Relaxed surfaces of Ag2HgSnTe4 (I-42m)

Miller indices refer to the conventional cell with roughly a = 6.6 Å, c = 13.0 Å. A slab's termination, or an adsorbate's site, needn't be the most stable one. Unless it was free, the lattice is the bulk crystal's, which may come from another functional.

A (102) slab with Ag4Hg2Te6 beyond the crystal's formula (20 Ag, 10 Hg, 8 Sn and 38 Te atoms), relaxed in r2SCAN+rVV10:
76
Lattice="6.4325 0 0 0 36.4127 0 0 0 23.6229" pbc="T T F"
Te 1.546 2.173 6.729
Te 1.473 11.225 6.741
Te 1.837 20.332 6.746
Te 1.753 15.791 7.028
Te 1.668 6.774 7.198
Te 1.604 34.013 7.438
Ag 0.477 13.52 7.833
Hg 0.43 18.211 7.776
Te 0.771 28.891 7.844
Hg 0.261 0.123 7.945
Ag 0.556 4.373 7.915
Sn 0.412 9.061 7.941
Ag 0.151 21.734 8.159
Ag 0.601 31.593 8.183
Ag 2.62 2.358 9.209
Ag 2.688 11.384 9.21
Te 4.64 13.447 9.334
Sn 3.239 15.85 9.346
Ag 2.407 20.231 9.41
Te 4.751 4.292 9.502
Te 4.621 9.227 9.507
Te 4.636 18.279 9.498
Te 5.067 28.151 9.499
Hg 3.256 6.642 9.619
Hg 5.079 25.461 9.602
Ag 2.624 29.947 9.569
Te 4.617 31.873 9.638
Te 4.484 0.174 9.687
Te 4.715 22.777 9.686
Sn 3.088 34.181 9.738
Te 1.529 16.011 11.534
Te 1.404 11.273 11.648
Te 1.665 25.086 11.605
Hg 6.274 13.708 11.666
Ag 6.31 18.312 11.702
Ag 6.214 0.115 11.835
Te 1.487 2.292 11.761
Sn 6.288 4.558 11.811
Ag 6.214 9.001 11.788
Sn 0.168 22.764 11.811
Te 1.487 6.823 11.862
Ag 6.31 27.216 11.92
Te 1.665 20.443 12.018
Hg 6.274 31.82 11.957
Te 1.404 34.255 11.975
Te 1.529 29.518 12.089
Te 4.484 8.941 13.936
Sn 3.088 11.347 13.885
Te 4.715 22.751 13.937
Hg 3.256 2.473 14.004
Te 4.617 13.655 13.984
Hg 5.079 20.067 14.021
Te 4.751 4.823 14.121
Ag 2.624 15.581 14.054
Te 5.067 17.377 14.124
Te 4.636 27.249 14.125
Te 4.621 36.301 14.116
Ag 2.407 25.297 14.213
Sn 3.239 29.678 14.277
Te 4.64 32.081 14.289
Ag 2.62 6.758 14.414
Ag 2.688 34.144 14.413
Ag 0.601 13.935 15.44
Ag 0.151 23.794 15.464
Sn 0.412 0.055 15.681
Ag 0.556 4.743 15.708
Hg 0.261 8.993 15.678
Te 0.771 16.637 15.779
Hg 0.43 27.317 15.847
Ag 0.477 32.008 15.79
Te 1.604 11.515 16.185
Te 1.668 2.342 16.424
Te 1.753 29.737 16.595
Te 1.546 6.943 16.893
Te 1.837 25.196 16.877
Te 1.473 34.303 16.882

A (102) slab (10 Ag, 5 Hg, 5 Sn and 20 Te atoms), relaxed in r2SCAN+rVV10:
40
Lattice="6.4325 0 0 0 18.2063 0 0 0 23.6229" pbc="T T F"
Te 1.625 2.413 6.688
Te 1.471 11.472 6.881
Te 1.768 7 7.285
Te 1.646 15.967 7.263
Hg 0.384 0.296 7.828
Ag 0.636 4.595 7.914
Ag 0.336 13.696 7.994
Sn 0.541 9.279 8.142
Ag 2.73 2.407 9.161
Ag 2.642 11.358 9.372
Te 4.548 0.168 9.515
Te 4.847 4.346 9.502
Te 4.55 13.497 9.537
Sn 3.181 15.937 9.539
Hg 3.347 6.685 9.673
Te 4.699 9.306 9.657
Ag 6.253 0.14 11.671
Te 1.574 2.279 11.698
Sn 6.396 4.558 11.811
Hg 6.296 13.661 11.811
Te 1.446 16.053 11.763
Te 1.574 6.837 11.925
Te 1.446 11.269 11.859
Ag 6.253 8.975 11.952
Hg 3.347 2.43 13.95
Te 4.699 18.016 13.965
Te 4.847 4.77 14.12
Te 4.548 8.948 14.108
Sn 3.181 11.385 14.084
Te 4.55 13.825 14.086
Ag 2.642 15.964 14.251
Ag 2.73 6.709 14.462
Sn 0.541 18.043 15.481
Ag 0.336 13.626 15.628
Ag 0.636 4.521 15.709
Hg 0.384 8.82 15.795
Te 1.768 2.115 16.338
Te 1.646 11.355 16.36
Te 1.471 15.85 16.742
Te 1.625 6.702 16.935

A (102) slab with Ag2Hg2Te2 beyond the crystal's formula (22 Ag, 12 Hg, 10 Sn and 42 Te atoms), relaxed in r2SCAN+rVV10:
86
Lattice="6.4325 0 0 0 36.4127 0 0 0 28.0547" pbc="T T F"
Te 1.863 1.796 7.018
Hg 6.425 0.529 8.413
Ag 0.415 3.539 8.402
Te 4.953 9.211 8.924
Te 4.735 18.283 8.904
Te 4.791 27.454 9.001
Te 4.818 22.787 9.246
Te 4.918 31.945 9.326
Sn 2.857 33.935 9.294
Ag 3.1 2.297 9.46
Te 5.078 13.82 9.459
Te 4.757 4.581 9.683
Ag 3.553 20.495 10.001
Hg 3.563 25.273 9.993
Ag 3.953 11.419 10.133
Ag 3.681 29.646 10.137
Te 4.473 36.263 10.101
Hg 3.367 7.47 10.168
Sn 3.88 16.135 10.29
Ag 5.977 9.281 11.445
Ag 5.883 18.16 11.406
Ag 6.022 27.452 11.42
Sn 6.357 22.744 11.523
Te 1.339 20.312 11.563
Te 1.709 11.184 11.719
Te 1.324 25.157 11.694
Te 1.468 29.543 11.709
Te 1.589 2.217 11.843
Hg 0.252 13.564 11.829
Te 1.572 16.168 11.775
Hg 6.223 31.991 11.765
Sn 6.374 4.447 11.922
Te 1.279 6.96 11.86
Te 1.715 34.059 11.949
Ag 0.095 36.264 12.023
Ag 3.175 25.06 13.743
Hg 3.116 20.538 13.805
Te 4.789 22.813 13.838
Ag 3.067 6.976 13.943
Te 4.7 18.069 13.889
Te 4.715 27.362 13.883
Te 4.847 9.102 13.979
Sn 3.258 11.388 14.027
Sn 3.006 29.595 14.027
Te 4.847 13.675 14.076
Ag 3.067 15.801 14.112
Te 4.7 4.707 14.166
Te 4.715 31.827 14.171
Te 4.789 36.376 14.217
Hg 3.116 2.239 14.25
Ag 3.175 34.129 14.311
Ag 0.095 22.925 16.032
Sn 6.374 18.329 16.132
Te 1.715 25.13 16.106
Hg 0.252 9.213 16.226
Te 1.279 15.816 16.195
Te 1.589 20.56 16.211
Te 1.572 6.609 16.28
Te 1.709 11.593 16.336
Hg 6.223 27.198 16.29
Te 1.468 29.646 16.345
Te 1.324 34.032 16.361
Sn 6.357 0.033 16.532
Te 1.339 2.464 16.492
Ag 5.883 4.617 16.649
Ag 5.977 13.496 16.609
Ag 6.022 31.737 16.634
Sn 3.88 6.641 17.765
Ag 3.953 11.358 17.922
Hg 3.367 15.307 17.887
Ag 3.681 29.544 17.918
Te 4.473 22.926 17.954
Ag 3.553 2.282 18.053
Hg 3.563 33.916 18.062
Te 4.757 18.195 18.371
Te 5.078 8.956 18.595
Ag 3.1 20.479 18.594
Te 4.918 27.245 18.729
Sn 2.857 25.254 18.761
Te 4.818 36.402 18.808
Te 4.953 13.566 19.131
Te 4.791 31.735 19.053
Te 4.735 4.493 19.151
Hg 6.425 22.248 19.642
Ag 0.415 19.238 19.652
Te 1.863 20.981 21.037

A (102) slab with Ag2HgSnTe2 beyond the crystal's formula (20 Ag, 10 Hg, 10 Sn and 38 Te atoms), relaxed in r2SCAN+rVV10:
78
Lattice="6.4325 0 0 0 36.4127 0 0 0 23.6229" pbc="T T F"
Te 1.623 2.52 6.61
Te 1.633 29.814 6.701
Te 1.451 11.473 6.925
Te 1.738 20.316 6.871
Te 1.653 34.301 7.16
Te 1.77 7.026 7.325
Te 1.667 15.844 7.412
Hg 0.389 0.393 7.74
Ag 0.4 31.962 7.817
Ag 0.613 4.633 7.924
Hg 0.324 18.274 8.052
Sn 0.542 9.287 8.207
Ag 0.298 13.615 8.16
Ag 6.418 21.707 8.2
Sn 1.195 27.553 8.222
Ag 2.663 2.487 9.11
Te 4.847 27.917 9.14
Ag 2.576 29.934 9.289
Te 4.55 0.295 9.431
Ag 2.585 11.338 9.427
Te 4.604 31.878 9.371
Sn 3.184 34.283 9.429
Te 4.832 4.378 9.505
Ag 2.308 20.298 9.544
Hg 4.525 25.311 9.629
Hg 3.353 6.725 9.713
Te 4.701 9.332 9.726
Te 4.522 13.449 9.701
Sn 3.149 15.877 9.73
Te 4.471 22.605 9.714
Te 4.522 18.32 9.761
Te 1.468 25.056 11.484
Ag 6.227 0.171 11.594
Ag 6.105 27.194 11.588
Te 1.57 2.292 11.663
Te 1.374 29.506 11.714
Hg 6.301 31.955 11.66
Te 1.465 34.327 11.675
Sn 6.385 4.558 11.811
Sn 6.383 22.764 11.811
Te 1.465 11.201 11.947
Te 1.374 16.022 11.909
Te 1.57 6.824 11.96
Ag 6.227 8.945 12.029
Hg 6.301 13.573 11.963
Ag 6.105 18.334 12.035
Te 1.468 20.472 12.139
Hg 3.353 2.39 13.909
Te 4.471 22.923 13.909
Te 4.522 27.209 13.862
Sn 3.149 29.651 13.893
Te 4.522 32.08 13.922
Te 4.701 36.196 13.896
Hg 4.525 20.217 13.994
Te 4.832 4.738 14.117
Ag 2.308 25.231 14.079
Te 4.55 8.82 14.192
Sn 3.184 11.246 14.193
Ag 2.585 34.191 14.195
Te 4.604 13.65 14.251
Ag 2.576 15.594 14.334
Ag 2.663 6.629 14.513
Te 4.847 17.611 14.483
Sn 1.195 17.975 15.401
Ag 6.418 23.822 15.423
Sn 0.542 36.241 15.415
Ag 0.298 31.914 15.463
Hg 0.324 27.254 15.571
Ag 0.613 4.482 15.699
Ag 0.4 13.567 15.806
Hg 0.389 8.722 15.883
Te 1.667 29.685 16.211
Te 1.77 2.09 16.297
Te 1.653 11.227 16.463
Te 1.451 34.055 16.698
Te 1.738 25.213 16.752
Te 1.633 15.714 16.922
Te 1.623 6.595 17.013

A (102) slab with Ag2Te4 beyond the crystal's formula (22 Ag, 10 Hg, 10 Sn and 44 Te atoms), relaxed in r2SCAN+rVV10:
86
Lattice="6.4325 0 0 0 36.4127 0 0 0 28.0961" pbc="T T F"
Te 4.387 4.061 7.522
Te 3.702 35.269 7.849
Ag 3.68 1.558 8.145
Te 1.756 16.009 8.967
Te 1.589 25.109 9.045
Te 1.416 6.659 9.206
Ag 5.784 0.006 9.306
Te 1.881 29.518 9.347
Te 1.21 2.105 9.444
Sn 6.139 4.52 9.548
Te 1.902 20.636 9.516
Te 1.771 11.265 9.599
Te 1.573 34.661 9.585
Hg 0.784 31.994 9.904
Hg 0.594 13.826 10.081
Ag 0.424 27.338 10.136
Ag 0.789 18.216 10.169
Ag 0.483 8.953 10.31
Sn 0.682 22.929 10.357
Ag 2.902 16.038 11.421
Ag 2.775 25.002 11.53
Te 4.765 32.002 11.536
Hg 3.001 2.34 11.628
Ag 2.762 6.777 11.572
Te 4.698 13.784 11.737
Te 4.982 18.008 11.743
Te 4.677 27.158 11.718
Sn 3.318 29.598 11.738
Sn 3.345 11.34 11.848
Te 4.616 4.657 11.909
Te 4.684 8.894 11.869
Hg 3.481 20.352 11.913
Te 4.843 22.971 11.877
Ag 3.041 34.182 11.928
Te 4.693 36.397 11.852
Ag 6.378 13.79 13.903
Te 1.705 15.93 13.94
Ag 6.169 31.819 13.901
Sn 6.379 0.012 14.048
Te 1.404 2.381 14.017
Sn 0.105 18.219 14.048
Te 1.599 24.919 14.024
Hg 0.034 27.313 14.007
Te 1.582 29.72 13.96
Te 1.582 6.718 14.136
Hg 0.034 9.125 14.089
Te 1.599 11.518 14.072
Te 1.404 34.056 14.079
Ag 6.169 4.619 14.195
Te 1.705 20.508 14.156
Ag 6.378 22.648 14.193
Te 4.693 0.041 16.244
Ag 3.041 2.255 16.168
Te 4.843 13.467 16.219
Hg 3.481 16.086 16.183
Sn 3.345 25.097 16.248
Te 4.684 27.543 16.227
Te 4.616 31.78 16.187
Sn 3.318 6.839 16.358
Te 4.677 9.279 16.378
Te 4.982 18.429 16.353
Te 4.698 22.653 16.359
Ag 2.762 29.661 16.524
Hg 3.001 34.097 16.468
Te 4.765 4.435 16.56
Ag 2.775 11.435 16.566
Ag 2.902 20.4 16.676
Sn 0.682 13.509 17.74
Ag 0.483 27.485 17.786
Ag 0.789 18.221 17.927
Ag 0.424 9.099 17.961
Hg 0.594 22.612 18.015
Hg 0.784 4.444 18.192
Te 1.573 1.776 18.511
Te 1.771 25.172 18.497
Sn 6.139 31.917 18.548
Te 1.902 15.801 18.58
Te 1.881 6.919 18.749
Te 1.21 34.332 18.652
Ag 5.784 0.019 18.79
Te 1.416 29.778 18.89
Te 1.589 11.329 19.051
Te 1.756 20.428 19.13
Ag 3.68 34.879 19.952
Te 3.702 1.169 20.247
Te 4.387 32.376 20.574

A (102) slab with Ag2Hg3SnTe2 beyond the crystal's formula (20 Ag, 12 Hg, 10 Sn and 38 Te atoms), relaxed in r2SCAN+rVV10:
80
Lattice="6.4325 0 0 0 36.4127 0 0 0 28.0547" pbc="T T F"
Hg 0.535 35.229 8.668
Te 4.94 9.218 8.883
Te 4.741 18.208 8.991
Te 4.95 27.235 8.953
Te 4.383 -0.001 9.155
Te 4.89 22.617 9.401
Sn 2.888 33.939 9.432
Te 5.016 4.607 9.52
Te 5.069 13.771 9.494
Hg 3.624 25.078 10.006
Hg 3.709 7.112 10.062
Ag 3.939 11.374 10.136
Ag 3.548 20.368 10.15
Sn 3.851 16.055 10.347
Ag 3.242 28.638 10.326
Ag 3.724 2.398 10.387
Ag 5.991 9.247 11.378
Ag 5.786 0.161 11.521
Ag 5.837 18.106 11.514
Te 1.307 25.111 11.634
Ag 5.628 27.205 11.605
Te 1.437 7.052 11.744
Te 1.721 11.152 11.725
Te 1.339 20.224 11.694
Sn 6.391 22.656 11.713
Te 1.417 2.164 11.802
Sn 0.083 4.614 11.817
Te 1.559 16.124 11.838
Hg 0.242 13.503 11.867
Te 1.275 29.382 11.899
Te 1.473 34.585 11.927
Hg 0.605 32.052 12.27
Ag 2.993 24.928 13.788
Ag 3.095 7.035 13.925
Te 4.894 9.124 13.936
Hg 3.112 20.4 13.944
Te 4.588 31.974 13.903
Te 4.735 4.75 14.018
Sn 3.273 11.388 14.027
Te 4.735 18.027 14.037
Te 4.701 22.759 13.955
Sn 3.123 29.595 14.027
Te 4.701 0.018 14.1
Hg 3.112 2.377 14.11
Te 4.894 13.652 14.119
Ag 3.095 15.741 14.13
Te 4.588 27.215 14.152
Ag 2.993 34.261 14.267
Hg 0.605 27.137 15.784
Te 1.473 24.604 16.128
Te 1.559 6.653 16.216
Hg 0.242 9.274 16.188
Sn 0.083 18.163 16.238
Te 1.275 29.807 16.155
Sn 6.391 0.121 16.342
Te 1.721 11.624 16.33
Te 1.437 15.724 16.311
Te 1.417 20.612 16.252
Te 1.339 2.553 16.36
Te 1.307 34.078 16.421
Ag 5.837 4.67 16.541
Ag 5.786 22.615 16.534
Ag 5.628 31.984 16.45
Ag 5.991 13.529 16.676
Sn 3.851 6.721 17.707
Ag 3.724 20.378 17.668
Ag 3.242 30.551 17.728
Ag 3.548 2.408 17.905
Ag 3.939 11.403 17.918
Hg 3.709 15.665 17.993
Hg 3.624 34.112 18.049
Te 5.016 18.169 18.535
Te 5.069 9.005 18.56
Sn 2.888 25.25 18.622
Te 4.89 0.159 18.654
Te 4.383 22.777 18.899
Te 4.741 4.568 19.064
Te 4.95 31.955 19.101
Te 4.94 13.559 19.171
Hg 0.535 23.96 19.387

A (102) slab with Ag2HgSnTe2 beyond the crystal's formula (10 Ag, 5 Hg, 5 Sn and 18 Te atoms), relaxed in r2SCAN+rVV10:
38
Lattice="6.4325 0 0 0 18.2063 0 0 0 23.5446" pbc="T T F"
Te 4.815 0.193 6.731
Te 4.966 9.086 6.767
Te 4.881 4.602 7.267
Ag 3.583 2.288 7.938
Hg 3.555 7.025 7.925
Ag 3.201 10.428 8.126
Sn 4.391 16.125 8.237
Te 1.63 16.545 9.163
Ag 5.77 0.3 9.316
Ag 5.519 9.014 9.446
Te 1.357 2.255 9.49
Sn 6.359 4.645 9.578
Te 1.318 7.067 9.645
Te 1.25 11.245 9.677
Hg 1.25 13.948 9.652
Te 4.685 13.681 11.494
Ag 2.864 15.797 11.609
Hg 3.074 2.285 11.772
Te 4.608 4.71 11.783
Sn 3.167 11.388 11.772
Te 4.608 18.067 11.761
Ag 2.864 6.979 11.935
Te 4.685 9.095 12.051
Hg 1.25 8.828 13.892
Te 1.25 11.532 13.868
Te 1.318 15.71 13.9
Sn 6.359 18.132 13.967
Te 1.357 2.315 14.055
Ag 5.519 13.762 14.099
Ag 5.77 4.27 14.229
Te 1.63 6.232 14.381
Sn 4.391 6.651 15.308
Ag 3.201 12.348 15.419
Ag 3.583 2.282 15.606
Hg 3.555 15.752 15.62
Te 4.881 18.174 16.277
Te 4.815 4.377 16.813
Te 4.966 13.69 16.777

A (102) slab with Sn2Te2 beyond the crystal's formula (20 Ag, 10 Hg, 12 Sn and 42 Te atoms), relaxed in r2SCAN+rVV10:
84
Lattice="6.4325 0 0 0 36.4127 0 0 0 28.0547" pbc="T T F"
Te 0.88 7.228 7.839
Sn 0.663 4.549 8.691
Te 4.834 22.952 8.874
Te 4.617 13.778 9.052
Te 4.686 31.932 9.065
Te 5.399 9.045 9.191
Ag 3.234 7.418 9.335
Te 4.373 4.715 9.431
Te 4.834 18.282 9.47
Te 4.986 27.488 9.514
Te 5.014 36.343 9.514
Hg 3.619 20.817 10.013
Ag 3.828 25.099 10.135
Ag 3.521 15.998 10.171
Ag 3.577 34.13 10.246
Hg 3.586 2.159 10.269
Sn 3.943 11.448 10.328
Sn 3.765 29.762 10.38
Ag 5.925 22.905 11.352
Ag 5.867 13.636 11.496
Ag 6.201 4.824 11.551
Ag 5.836 31.834 11.568
Te 1.793 6.745 11.689
Te 1.468 11.644 11.731
Te 1.295 15.816 11.7
Sn 6.393 18.268 11.725
Te 1.336 20.698 11.701
Te 1.617 24.84 11.723
Hg 0.2 9.076 11.759
Te 1.372 33.923 11.796
Te 1.34 2.379 11.911
Hg 0.116 27.175 11.915
Te 1.481 29.794 11.877
Sn 6.413 36.331 11.922
Ag 3.082 11.264 13.948
Hg 3.067 16.049 13.903
Ag 3.011 20.647 13.87
Te 4.781 22.773 13.895
Te 4.864 4.553 14.005
Sn 3.269 6.843 14.027
Te 4.864 9.133 14.05
Te 4.617 13.63 14.001
Te 4.681 18.391 13.978
Sn 3.171 25.049 14.027
Te 4.617 0.056 14.054
Ag 3.082 2.422 14.107
Te 4.681 31.708 14.077
Te 4.781 27.325 14.16
Ag 3.011 29.452 14.184
Hg 3.067 34.049 14.152
Te 1.34 11.307 16.144
Sn 6.413 13.767 16.133
Hg 0.116 22.923 16.14
Te 1.481 20.304 16.177
Te 1.468 2.042 16.324
Hg 0.2 4.609 16.296
Te 1.372 16.175 16.259
Te 1.617 25.258 16.332
Sn 6.393 31.83 16.33
Te 1.793 6.94 16.366
Te 1.336 29.4 16.354
Te 1.295 34.282 16.355
Ag 6.201 8.862 16.503
Ag 5.836 18.265 16.486
Ag 5.867 0.05 16.559
Ag 5.925 27.194 16.702
Sn 3.943 2.238 17.726
Sn 3.765 20.336 17.675
Hg 3.586 11.527 17.786
Ag 3.577 15.968 17.809
Ag 3.828 24.999 17.92
Ag 3.521 34.1 17.884
Hg 3.619 29.281 18.041
Te 5.014 13.756 18.541
Te 4.986 22.611 18.541
Te 4.373 8.97 18.624
Te 4.834 31.816 18.585
Ag 3.234 6.268 18.72
Te 5.399 4.641 18.864
Te 4.686 18.167 18.99
Te 4.617 36.32 19.003
Te 4.834 27.147 19.181
Sn 0.663 9.137 19.363
Te 0.88 6.458 20.216

A (102) slab with Ag2Sn2Te2 beyond the crystal's formula (22 Ag, 10 Hg, 12 Sn and 42 Te atoms), relaxed in r2SCAN+rVV10:
86
Lattice="6.4325 0 0 0 36.4127 0 0 0 28.0961" pbc="T T F"
Te 4.315 0.25 7.019
Te 4.365 5.033 7.617
Ag 3.427 2.59 8.034
Sn 3.968 34.263 8.37
Te 1.69 25.215 8.875
Te 1.9 15.758 9.111
Ag 5.798 0.213 9.318
Te 1.59 6.785 9.335
Te 1.774 29.661 9.308
Te 1.228 34.483 9.283
Te 1.187 2.321 9.561
Sn 6.172 4.752 9.638
Te 1.844 11.27 9.677
Ag 0.434 27.354 9.972
Hg 0.428 31.945 10.069
Hg 0.503 13.698 10.288
Ag 0.142 17.148 10.431
Sn 1.279 22.943 10.403
Ag 0.524 9.025 10.462
Te 4.965 23.337 11.363
Ag 2.671 25.32 11.444
Ag 2.89 34.357 11.487
Te 4.674 27.28 11.564
Sn 3.194 29.64 11.688
Te 4.567 32.069 11.713
Te 4.578 0.117 11.797
Hg 2.914 2.513 11.801
Ag 2.806 6.832 11.759
Ag 2.459 15.757 11.788
Hg 4.626 20.736 11.887
Te 4.661 4.747 12.01
Te 4.701 8.949 11.959
Sn 3.323 11.367 11.994
Te 4.69 13.811 11.991
Te 4.631 18.029 11.96
Te 1.628 20.512 13.708
Ag 6.226 22.616 13.81
Te 1.547 24.881 13.904
Hg 6.389 27.253 13.869
Te 1.485 29.663 13.899
Ag 6.282 31.904 13.872
Te 1.419 34.158 13.858
Sn 6.229 0.012 14.048
Sn 0.119 18.219 14.048
Te 1.419 2.279 14.238
Ag 6.282 4.534 14.224
Te 1.485 6.774 14.197
Hg 6.389 9.185 14.227
Te 1.547 11.556 14.192
Ag 6.226 13.822 14.286
Te 1.628 15.926 14.388
Te 4.631 18.408 16.136
Te 4.69 22.626 16.105
Sn 3.323 25.07 16.102
Te 4.701 27.489 16.137
Te 4.661 31.69 16.086
Hg 4.626 15.702 16.209
Ag 2.459 20.681 16.309
Ag 2.806 29.606 16.338
Hg 2.914 33.924 16.295
Te 4.578 36.321 16.299
Te 4.567 4.369 16.383
Sn 3.194 6.797 16.408
Te 4.674 9.157 16.532
Ag 2.89 2.08 16.609
Ag 2.671 11.118 16.652
Te 4.965 13.101 16.733
Ag 0.524 27.413 17.634
Sn 1.279 13.494 17.693
Ag 0.142 19.289 17.665
Hg 0.503 22.739 17.808
Hg 0.428 4.492 18.028
Ag 0.434 9.083 18.124
Te 1.844 25.167 18.419
Sn 6.172 31.685 18.458
Te 1.187 34.117 18.535
Te 1.228 1.954 18.813
Te 1.774 6.776 18.789
Te 1.59 29.652 18.761
Ag 5.798 36.224 18.778
Te 1.9 20.68 18.985
Te 1.69 11.223 19.221
Sn 3.968 2.175 19.726
Ag 3.427 33.848 20.062
Te 4.365 31.404 20.479
Te 4.315 36.187 21.077
